Relaxed structures from a DFT study of an O vacancy near the interface of orthorhombic Hf0.5Zr0.5O2(100) on amorphous SiO2

They can include metastable forms and reference structures, such as a clean host or a free molecule. Learned potentials proposed many of the starting structures, and made any amorphous part.

A periodic cell (Hf25O173Si37Zr25, charge +1, net moment 1 μB), relaxed in r2SCAN:
260
Lattice="11.3069 0 0 0.0483 11.343 0 0 0 25.8547" pbc="T T T"
O 11.171 10.283 0.029
O 6.722 1.079 0.135
O 2.859 6.013 0.139
O 4.934 7.666 0.224
O 7.256 8.852 0.249
O 9.298 1.89 0.277
O 0.334 6.783 0.29
O 4.87 4.127 0.383
O 2.433 10.924 0.365
Zr 2.414 1.851 0.942
Zr 9.102 4.127 0.931
Hf 1.084 4.977 0.915
Hf 3.546 9.298 1.025
Zr 11.282 8.61 1.169
Hf 5.91 2.789 1.334
Zr 4.632 5.848 1.274
Zr 6.822 10.71 1.253
Hf 10.459 0.62 1.427
Hf 8.223 7.409 1.382
O 8.789 10.752 1.73
O 4.246 1.615 1.768
O 10.906 3.71 1.824
O 6.584 6.21 1.841
O 1.852 8.459 1.862
O 7.678 3.341 2.413
O 2.021 3.434 2.429
O 5.31 10.112 2.393
O 0.926 1.113 2.462
O 9.899 7.946 2.541
O 8.885 5.628 2.584
O 6.483 1.046 2.721
O 3.199 5.612 2.651
O 4.15 7.946 2.655
O 11.034 10.249 2.679
O 0.69 6.157 2.933
O 5.278 4.05 2.991
O 7.474 8.685 2.961
O 3.001 10.757 3.038
O 9.781 1.639 3.103
Zr 4.594 0.538 3.602
Zr 0.256 2.88 3.606
Zr 7.046 5.142 3.634
Zr 2.407 7.355 3.603
Zr 9.254 9.721 3.702
Hf 5.638 8.62 3.948
Hf 7.944 1.837 3.998
Hf 3.42 4.11 4.006
Hf 10.296 6.329 4.006
Hf 1.248 10.912 3.975
O 3.479 2.016 4.452
O 10.327 4.267 4.519
O 5.816 6.558 4.466
O 1.239 8.823 4.497
O 8.072 11.126 4.502
O 0.5 1.316 5.048
O 9.564 8.122 5.046
O 5.052 10.368 5.025
O 7.293 3.583 5.051
O 2.744 5.848 5.117
O 1.665 3.597 5.229
O 8.457 5.86 5.232
O 6.16 1.33 5.303
O 3.944 8.114 5.277
O 10.706 10.416 5.264
O 4.678 4.287 5.713
O 0.168 6.554 5.729
O 6.951 8.842 5.672
O 2.456 11.113 5.734
O 9.158 2.043 5.758
Zr 2.312 1.841 6.271
Zr 9.106 4.115 6.288
Zr 4.566 6.375 6.275
Zr 0.066 8.672 6.261
Zr 6.839 10.926 6.271
Hf 10.368 0.66 6.598
Hf 5.875 2.908 6.632
Hf 8.103 7.466 6.582
Hf 3.644 9.714 6.612
Hf 1.365 5.18 6.655
O 6.418 6.268 7.131
O 1.923 8.569 7.121
O 8.679 10.862 7.124
O 4.129 1.795 7.186
O 10.937 4.025 7.202
O 9.87 8.012 7.63
O 0.828 1.184 7.651
O 7.634 3.474 7.718
O 3.144 5.698 7.688
O 5.391 10.275 7.659
O 11.036 10.274 7.842
O 6.515 1.215 7.929
O 1.998 3.435 7.913
O 8.785 5.727 7.875
O 4.265 8.031 7.913
O 7.479 8.578 8.347
O 9.768 1.79 8.427
O 5.279 3.983 8.427
O 0.754 6.329 8.377
O 3.037 10.842 8.393
Zr 4.742 0.658 8.948
Zr 0.195 2.904 8.928
Zr 6.941 5.279 8.924
Zr 2.484 7.515 8.877
Zr 9.173 9.812 8.883
Hf 10.178 6.556 9.17
Hf 1.194 10.925 9.171
Hf 7.918 1.947 9.305
Hf 3.478 4.028 9.298
Hf 5.685 8.732 9.338
O 1.192 8.869 9.648
O 5.662 6.632 9.755
O 8.088 11.27 9.816
O 3.51 1.961 9.97
O 10.563 4.513 9.967
O 2.752 5.84 10.211
O 9.551 8.251 10.229
O 0.555 1.293 10.252
O 5.132 10.503 10.275
O 7.351 3.749 10.408
O 8.455 6.011 10.425
O 10.641 10.509 10.391
O 1.674 3.515 10.533
O 6.191 1.522 10.602
O 3.883 8.236 10.679
O 11.289 6.75 11.019
O 6.982 8.945 11.009
O 9.246 2.288 11.099
O 4.636 4.305 11.085
O 2.165 10.91 11.164
Hf 1.13 5.241 11.398
Zr 0.114 8.819 11.449
Zr 9.091 4.322 11.505
Zr 4.411 6.402 11.521
Zr 2.21 1.613 11.618
Hf 10.198 0.598 11.733
Zr 6.786 10.987 11.654
Hf 8.21 7.59 11.888
Hf 6.001 3.041 12.054
O 6.388 6.29 12.179
O 1.766 8.425 12.337
Hf 3.303 9.664 12.371
O 8.549 11.231 12.444
O 11.017 4.138 12.549
O 2.406 5.891 12.827
O 9.837 8.408 12.858
O 3.462 0.738 13.017
O 8.858 5.827 13.025
O 6.1 1.219 13.087
O 5.252 10.287 13.135
O 11.012 10.567 13.079
O 7.602 3.757 13.209
O 1.974 3.205 13.351
O 4.557 7.409 13.382
O 4.61 3.251 13.486
O 7.249 8.165 13.613
Si 6.113 7.053 13.655
Si 4.867 0.412 13.808
Si 0.469 3.721 13.912
Si 10.3 9.447 14.047
Si 7.941 5.079 14.176
O 2.763 9.745 14.308
Si 3.324 3.436 14.377
Si 2.2 5.941 14.477
O 11.053 2.49 14.611
O 0.779 5.106 14.687
O 6.583 5.848 14.671
O 0.235 8.762 14.803
O 3.314 4.912 15.028
O 9.141 9.686 15.146
Si 1.798 8.871 15.242
O 2.263 7.306 15.275
O 4.837 0.632 15.427
O 2.96 2.349 15.514
O 8.875 4.916 15.484
O 0.336 0.256 15.953
Si 11.062 1.752 16.07
Si 4.183 1.777 16.408
O 9.462 7.371 16.417
O 9.512 1.636 16.489
O 5.146 3.088 16.569
Si 9.146 8.963 16.62
Si 9.44 5.79 16.759
O 1.691 9.498 16.755
O 0.565 2.719 17.09
O 10.854 5.119 17.171
Si 0.477 10.493 17.166
O 7.558 3.064 17.4
O 7.721 9.14 17.413
O 10.373 9.695 17.405
Si 8.782 2.14 17.839
Si 6.084 3.534 17.813
O 3.714 1.349 17.901
Si 11.166 3.806 18.079
O 8.598 5.555 18.093
O 6.083 5.11 18.209
O 0.682 0.057 18.489
O 8.255 0.852 18.635
O 9.852 3.04 18.669
Si 7.051 8.9 18.899
Si 7.332 5.794 19.033
O 5.612 2.667 19.09
O 5.443 9.034 19.195
O 0.793 4.23 19.304
O 7.311 7.368 19.3
Si 4.281 1.796 19.379
O 1.29 6.84 19.649
O 0.642 9.352 19.94
O 7.774 9.941 19.901
Si 8.483 0.016 19.996
Si 0.322 10.919 19.985
O 4.706 0.473 20.17
Si 1.203 5.377 20.346
O 10.079 11.12 20.271
O 3.326 2.634 20.403
O 3.099 8.647 20.443
O 7.507 5.055 20.453
Si 1.552 8.184 20.524
Si 4.699 8.746 20.63
O 2.671 5.087 20.926
O 1.062 0.393 21.113
O 7.951 0.91 21.206
O 5.114 4.345 21.2
Si 3.604 3.891 21.43
O 5.238 7.397 21.352
O 0.202 5.466 21.626
Si 6.608 4.599 21.717
O 5.068 9.882 21.733
Si 4.703 0.112 21.754
O 0.992 7.926 22.028
O 7.229 3.236 22.292
O 3.287 0.386 22.422
Si 7.247 1.638 22.426
Si 1.713 0.632 22.558
O 5.768 1.01 22.574
Si 0.432 6.593 22.782
O 6.514 5.736 22.87
Si 5.486 6.991 22.903
O 3.402 3.662 23.029
O 1.415 2.12 23.129
O 10.385 6.737 23.649
O 4.097 6.67 23.652
O 1.21 10.918 23.668
O 8.117 1.368 23.773
O 1.609 6.223 23.815
O 6.191 8.195 23.752
Si 2.516 2.845 24.116
Si 2.816 6.944 24.636
O 3.31 1.735 24.967
O 2.654 8.476 25.138
Si 10.182 6.443 25.245
Si 5.879 8.681 25.241
Si 7.93 1.904 25.262
Si 1.125 11.108 25.253
O 1.864 3.589 25.464
O 10.677 4.794 25.505
O 7.436 3.409 25.615
O 5.204 10.11 25.61
O 0.584 1.236 25.78
O 8.634 5.904 25.809
O 9.677 7.991 25.832

A periodic cell (Hf25O173Si37Zr25, charge -1, net moment 1 μB), relaxed in r2SCAN:
260
Lattice="11.3069 0 0 0.0483 11.343 0 0 0 25.8547" pbc="T T T"
O 9.684 7.985 0.003
O 11.186 10.267 0.04
O 6.731 1.057 0.143
O 2.874 6.004 0.16
O 4.939 7.651 0.238
O 9.305 1.859 0.255
O 0.344 6.78 0.311
O 7.26 8.842 0.256
O 4.886 4.121 0.388
O 2.444 10.921 0.385
Zr 9.105 4.115 0.942
Zr 2.415 1.844 0.966
Hf 1.091 4.974 0.959
Hf 3.552 9.302 1.081
Zr 11.288 8.602 1.201
Hf 5.909 2.774 1.349
Zr 4.64 5.833 1.306
Zr 6.83 10.697 1.287
Hf 10.457 0.611 1.446
Hf 8.225 7.397 1.404
O 8.795 10.739 1.74
O 4.249 1.598 1.778
O 10.909 3.677 1.82
O 6.593 6.197 1.849
O 1.856 8.442 1.879
O 7.681 3.32 2.416
O 2.019 3.415 2.432
O 5.31 10.087 2.413
O 0.931 1.092 2.474
O 8.891 5.609 2.577
O 9.903 7.928 2.564
O 6.479 1.025 2.736
O 3.189 5.588 2.661
O 4.151 7.92 2.67
O 11.031 10.238 2.695
O 0.687 6.124 2.93
O 5.278 4.04 2.986
O 7.476 8.678 2.964
O 3.002 10.727 3.039
O 9.776 1.62 3.107
Zr 4.594 0.515 3.637
Zr 0.252 2.858 3.629
Zr 2.415 7.335 3.638
Zr 7.055 5.122 3.656
Zr 9.265 9.7 3.743
Hf 7.94 1.815 4.03
Hf 3.421 4.086 4.026
Hf 10.297 6.305 4.026
Hf 5.644 8.598 3.979
Hf 1.248 10.89 4.005
O 3.479 1.994 4.453
O 10.314 4.241 4.506
O 5.812 6.534 4.458
O 1.234 8.8 4.499
O 8.077 11.103 4.523
O 5.051 10.346 5.043
O 0.494 1.296 5.059
O 7.285 3.561 5.055
O 2.747 5.822 5.127
O 9.563 8.099 5.065
O 1.664 3.57 5.215
O 8.462 5.836 5.222
O 6.169 1.301 5.324
O 3.938 8.09 5.275
O 10.71 10.391 5.29
O 4.676 4.258 5.708
O 0.177 6.528 5.715
O 6.955 8.816 5.676
O 2.454 11.087 5.735
O 9.154 2.012 5.762
Zr 2.288 1.821 6.307
Zr 9.099 4.089 6.315
Zr 4.564 6.357 6.303
Zr 0.071 8.643 6.303
Zr 6.838 10.898 6.312
Hf 8.12 7.437 6.613
Hf 3.627 9.687 6.645
Hf 10.357 0.641 6.654
Hf 5.845 2.884 6.67
Hf 1.359 5.146 6.67
O 6.421 6.246 7.104
O 1.921 8.536 7.13
O 4.128 1.731 7.171
O 10.944 3.98 7.155
O 8.677 10.824 7.173
O 0.824 1.148 7.665
O 7.614 3.442 7.719
O 3.14 5.669 7.702
O 9.893 7.963 7.657
O 5.387 10.238 7.671
O 8.771 5.705 7.849
O 1.999 3.405 7.895
O 4.265 7.987 7.888
O 11.046 10.236 7.866
O 6.507 1.161 7.964
O 7.503 8.566 8.337
O 9.744 1.747 8.422
O 5.229 3.964 8.412
O 0.746 6.267 8.353
O 3.031 10.814 8.401
Zr 6.931 5.243 8.934
Zr 2.5 7.437 8.925
Zr 9.224 9.743 8.917
Zr 4.714 0.663 8.983
Zr 0.183 2.894 8.969
Hf 10.211 6.415 9.216
Hf 1.201 10.876 9.249
Hf 7.905 1.949 9.346
Hf 5.688 8.709 9.313
Hf 3.409 4.069 9.356
O 5.674 6.617 9.696
O 1.214 8.788 9.674
O 10.25 4.351 9.786
O 3.482 2 9.956
O 8.251 11.28 9.962
O 0.544 1.253 10.246
O 9.603 8.152 10.248
O 2.732 5.839 10.277
O 5.128 10.472 10.265
O 7.269 3.738 10.411
O 8.395 6.003 10.423
O 10.698 10.372 10.408
O 1.552 3.585 10.508
O 6.145 1.476 10.609
O 3.882 8.228 10.593
O 6.997 8.946 10.955
O 9.064 2.211 11.111
O 4.633 4.299 11.071
O 11.322 6.519 11.055
O 2.242 10.887 11.175
Zr 9.033 4.3 11.509
Zr 4.43 6.425 11.499
Zr 0.142 8.654 11.47
Zr 2.18 1.678 11.598
Hf 9.897 0.431 11.699
Zr 6.701 10.978 11.67
Hf 1.21 5.152 11.949
Hf 8.239 7.593 11.87
Hf 5.926 3.083 12.131
O 6.385 6.386 12.181
O 1.817 8.322 12.362
Hf 3.338 9.588 12.367
O 10.846 3.869 12.454
O 8.419 11.016 12.597
O 2.944 5.914 12.849
O 9.887 8.316 12.896
O 3.501 0.963 12.993
O 2.152 3.347 13.006
O 8.82 5.856 13.018
O 10.999 10.498 13.014
O 6.115 1.28 13.124
Si 11.161 2.368 13.115
O 5.2 10.393 13.133
O 7.508 3.84 13.234
O 4.625 7.753 13.246
O 4.678 3.479 13.647
Si 6.116 7.244 13.605
O 7.303 8.294 13.566
Si 4.835 0.523 13.809
O 0.74 5.84 13.819
Si 10.342 9.412 14.037
Si 7.857 5.179 14.165
Si 3.191 3.534 14.274
O 2.732 9.885 14.263
Si 2.219 6.132 14.358
O 6.53 6.033 14.65
O 0.061 2.577 14.702
O 0.29 8.803 14.844
O 2.894 4.884 15.134
Si 1.861 8.952 15.236
O 9.197 9.679 15.155
O 2.465 7.444 15.25
O 4.824 0.707 15.433
O 2.917 2.378 15.4
O 8.737 4.985 15.507
O 0.38 0.273 16.002
Si 11.19 1.805 16.087
Si 4.124 1.89 16.34
O 9.601 1.744 16.441
O 9.515 7.381 16.438
O 5.101 3.186 16.564
Si 9.205 8.97 16.624
Si 9.45 5.792 16.729
O 1.76 9.538 16.773
O 10.865 5.066 17.048
O 0.643 2.681 17.223
Si 0.526 10.504 17.187
O 7.547 3.059 17.358
O 7.77 9.151 17.412
O 10.423 9.698 17.433
Si 8.816 2.183 17.777
Si 6.087 3.568 17.781
O 3.663 1.458 17.851
Si 11.178 3.828 18.062
O 8.686 5.585 18.129
O 6.148 5.142 18.195
O 0.735 0.037 18.533
O 8.309 0.874 18.568
O 9.84 3.094 18.655
Si 7.084 8.921 18.886
Si 7.39 5.818 19.028
O 5.603 2.709 19.068
O 5.469 9.038 19.175
Si 4.252 1.855 19.325
O 0.751 4.324 19.304
O 7.353 7.395 19.311
O 1.316 6.896 19.685
O 7.772 9.998 19.881
Si 8.488 0.073 19.954
O 0.607 9.373 20.048
Si 0.319 10.945 20.017
O 4.649 0.508 20.106
O 10.073 11.171 20.274
O 3.325 2.678 20.394
Si 1.201 5.428 20.362
O 3.112 8.721 20.443
O 7.523 5.089 20.461
Si 1.576 8.228 20.574
Si 4.719 8.789 20.612
O 2.662 5.11 20.948
O 1.036 0.437 21.149
O 7.938 0.99 21.146
O 5.115 4.382 21.207
Si 3.606 3.915 21.439
O 5.225 7.442 21.359
O 0.202 5.513 21.643
Si 4.692 0.162 21.693
Si 6.612 4.641 21.716
O 5.113 9.943 21.685
O 1.066 7.937 22.09
O 7.24 3.286 22.304
O 3.287 0.393 22.399
Si 7.241 1.685 22.395
O 5.747 1.085 22.497
Si 1.718 0.65 22.581
Si 0.46 6.609 22.821
O 6.517 5.784 22.863
Si 5.475 7.027 22.909
O 3.413 3.667 23.036
O 1.427 2.136 23.154
O 4.093 6.679 23.654
O 10.407 6.758 23.675
O 1.232 10.925 23.686
O 8.082 1.37 23.751
O 6.167 8.233 23.76
O 1.624 6.203 23.85
Si 2.535 2.855 24.142
Si 2.827 6.944 24.669
O 3.325 1.734 24.977
O 2.661 8.475 25.16
Si 7.927 1.886 25.258
Si 10.194 6.441 25.271
Si 5.872 8.681 25.268
Si 1.138 11.1 25.276
O 1.88 3.589 25.487
O 10.688 4.795 25.522
O 7.443 3.392 25.616
O 5.199 10.106 25.645
O 0.592 1.227 25.792
O 8.641 5.897 25.812

A periodic cell (Hf25O173Si37Zr25), relaxed in r2SCAN:
260
Lattice="11.3069 0 0 0.0483 11.343 0 0 0 25.8547" pbc="T T T"
O 11.175 10.282 0.023
O 6.726 1.086 0.133
O 2.866 6.016 0.135
O 4.938 7.671 0.227
O 7.262 8.859 0.245
O 9.304 1.901 0.278
O 0.344 6.794 0.285
O 4.877 4.137 0.372
O 2.435 10.928 0.358
Zr 2.411 1.856 0.946
Zr 9.106 4.138 0.937
Hf 1.091 4.989 0.93
Hf 3.552 9.314 1.041
Zr 11.288 8.615 1.175
Hf 5.908 2.799 1.333
Zr 4.637 5.851 1.279
Zr 6.828 10.717 1.255
Hf 10.461 0.626 1.427
Hf 8.225 7.416 1.385
O 8.793 10.759 1.721
O 4.248 1.621 1.755
O 10.91 3.716 1.82
O 6.59 6.215 1.835
O 1.859 8.461 1.853
O 7.679 3.346 2.409
O 2.019 3.438 2.421
O 5.313 10.111 2.386
O 0.931 1.116 2.451
O 9.902 7.951 2.542
O 3.188 5.613 2.638
O 8.888 5.635 2.58
O 6.481 1.05 2.714
O 4.152 7.947 2.658
O 11.037 10.255 2.673
O 0.688 6.163 2.921
O 5.277 4.066 2.976
O 7.477 8.693 2.954
O 3.006 10.755 3.014
O 9.783 1.645 3.094
Zr 4.597 0.541 3.603
Zr 0.256 2.886 3.61
Zr 7.051 5.15 3.64
Zr 2.412 7.359 3.609
Zr 9.261 9.726 3.71
Hf 7.945 1.843 3.999
Hf 3.421 4.116 4.004
Hf 10.298 6.336 4.012
Hf 5.644 8.623 3.954
Hf 1.256 10.915 3.972
O 3.48 2.023 4.426
O 10.329 4.275 4.509
O 5.822 6.563 4.455
O 1.242 8.829 4.484
O 8.076 11.131 4.492
O 0.503 1.318 5.029
O 7.292 3.59 5.043
O 9.565 8.129 5.046
O 5.057 10.374 5.018
O 2.745 5.852 5.103
O 1.668 3.601 5.219
O 8.462 5.866 5.229
O 6.168 1.335 5.293
O 3.95 8.115 5.275
O 10.714 10.42 5.253
O 9.162 2.05 5.74
O 4.679 4.292 5.7
O 0.175 6.565 5.717
O 6.954 8.846 5.666
O 2.469 11.117 5.712
Zr 2.318 1.846 6.269
Zr 9.104 4.12 6.294
Zr 4.563 6.379 6.285
Zr 0.071 8.681 6.266
Zr 6.841 10.936 6.28
Hf 10.371 0.666 6.594
Hf 5.873 2.911 6.634
Hf 8.103 7.475 6.594
Hf 3.651 9.719 6.618
Hf 1.366 5.186 6.656
O 4.138 1.794 7.146
O 6.419 6.27 7.124
O 1.93 8.572 7.11
O 8.685 10.86 7.111
O 10.933 4.033 7.186
O 0.835 1.19 7.62
O 9.878 8.018 7.627
O 7.635 3.478 7.713
O 3.135 5.721 7.666
O 5.404 10.272 7.652
O 11.047 10.281 7.826
O 6.512 1.225 7.92
O 1.991 3.452 7.902
O 8.782 5.734 7.872
O 4.271 8.037 7.917
O 7.484 8.575 8.347
O 9.763 1.791 8.393
O 5.273 3.994 8.415
O 0.751 6.335 8.364
O 3.046 10.835 8.37
Zr 0.198 2.904 8.925
Zr 6.937 5.279 8.927
Zr 2.49 7.511 8.88
Zr 9.186 9.824 8.891
Zr 4.738 0.662 8.966
Hf 10.181 6.563 9.172
Hf 1.209 10.926 9.168
Hf 7.924 1.937 9.31
Hf 3.479 3.971 9.322
Hf 5.69 8.744 9.352
O 1.193 8.862 9.636
O 5.668 6.634 9.757
O 8.06 11.254 9.788
O 3.489 1.964 9.873
O 10.567 4.524 9.953
O 0.546 1.291 10.186
O 2.751 5.832 10.207
O 9.546 8.257 10.229
O 5.128 10.505 10.28
O 7.346 3.747 10.406
O 8.457 6.007 10.421
O 10.657 10.517 10.372
O 1.658 3.512 10.548
O 6.197 1.525 10.609
O 3.888 8.232 10.682
O 9.279 2.296 11.046
O 11.291 6.758 11.004
O 6.988 8.942 11.022
O 4.631 4.294 11.092
O 2.152 10.893 11.149
Hf 1.126 5.247 11.393
Zr 0.112 8.836 11.446
Zr 9.094 4.31 11.489
Zr 4.403 6.395 11.522
Hf 10.328 0.661 11.723
Zr 2.1 1.608 11.72
Zr 6.835 10.995 11.679
Hf 8.202 7.573 11.885
Hf 5.984 3.027 12.064
O 6.385 6.268 12.176
O 1.766 8.419 12.33
Hf 3.289 9.686 12.366
O 8.57 11.321 12.435
O 11.005 4.171 12.554
O 2.399 5.875 12.835
O 9.835 8.347 12.862
O 8.846 5.803 13.021
O 10.993 10.494 13.041
O 3.415 0.679 13.072
O 6.06 1.213 13.094
O 5.252 10.265 13.142
O 7.603 3.724 13.211
O 1.957 3.198 13.393
O 4.553 7.358 13.4
O 4.599 3.253 13.509
O 7.244 8.131 13.623
Si 6.112 7.017 13.657
Si 4.844 0.382 13.814
Si 0.444 3.717 13.912
Si 10.287 9.407 14.031
Si 7.941 5.049 14.169
O 2.758 9.718 14.316
Si 3.314 3.43 14.4
Si 2.185 5.928 14.484
O 10.995 2.544 14.669
O 0.762 5.105 14.692
O 6.581 5.809 14.673
O 0.218 8.747 14.822
O 3.295 4.903 15.056
O 9.129 9.663 15.133
Si 1.787 8.854 15.242
O 2.247 7.29 15.291
O 4.839 0.609 15.441
O 2.96 2.34 15.54
O 8.875 4.906 15.485
O 0.336 0.263 15.945
Si 11.052 1.754 16.088
Si 4.19 1.756 16.412
O 9.464 7.363 16.428
O 9.512 1.6 16.539
O 5.154 3.068 16.573
Si 9.143 8.956 16.611
Si 9.439 5.779 16.755
O 1.68 9.491 16.756
O 0.56 2.699 17.128
O 10.848 5.106 17.182
Si 0.47 10.493 17.151
O 7.564 3.067 17.41
O 7.718 9.134 17.41
O 10.361 9.704 17.398
Si 6.085 3.53 17.811
O 3.729 1.335 17.914
Si 8.776 2.135 17.867
Si 11.159 3.799 18.096
O 8.597 5.551 18.093
O 6.077 5.107 18.203
O 0.679 0.055 18.48
O 8.221 0.864 18.673
O 9.844 3.039 18.697
Si 7.052 8.894 18.895
Si 7.327 5.788 19.025
O 5.617 2.675 19.099
O 5.447 9.044 19.203
O 0.785 4.234 19.319
O 7.298 7.361 19.295
Si 4.292 1.796 19.386
O 1.297 6.846 19.655
O 0.648 9.358 19.94
O 7.79 9.92 19.903
Si 8.479 0.004 20.011
Si 0.324 10.924 19.976
O 4.728 0.481 20.187
O 10.081 11.128 20.266
O 3.33 2.633 20.407
O 7.504 5.052 20.447
Si 1.204 5.383 20.353
Si 1.556 8.191 20.527
O 3.104 8.652 20.452
Si 4.705 8.752 20.639
O 2.671 5.087 20.927
O 1.061 0.401 21.106
O 7.943 0.865 21.241
O 5.111 4.35 21.204
Si 3.602 3.891 21.434
O 5.246 7.402 21.357
O 0.204 5.478 21.632
Si 6.609 4.596 21.713
O 5.071 9.886 21.744
Si 4.706 0.116 21.769
O 0.99 7.939 22.029
O 7.229 3.226 22.274
O 3.282 0.388 22.418
Si 7.245 1.631 22.441
Si 1.708 0.639 22.555
O 5.762 1.013 22.601
Si 0.437 6.605 22.789
O 6.523 5.734 22.866
Si 5.494 6.99 22.908
O 3.401 3.664 23.031
O 1.412 2.13 23.121
O 4.105 6.666 23.652
O 10.389 6.747 23.652
O 1.204 10.926 23.662
O 8.126 1.379 23.781
O 1.621 6.235 23.81
O 6.198 8.194 23.756
Si 2.511 2.85 24.12
Si 2.826 6.953 24.64
O 3.303 1.734 24.96
O 2.668 8.485 25.131
Si 5.882 8.686 25.245
Si 7.935 1.915 25.27
Si 10.188 6.451 25.25
Si 1.126 11.111 25.251
O 1.864 3.595 25.465
O 10.683 4.806 25.509
O 7.44 3.42 25.613
O 5.208 10.116 25.606
O 0.583 1.239 25.772
O 8.638 5.912 25.806
O 9.682 7.997 25.835
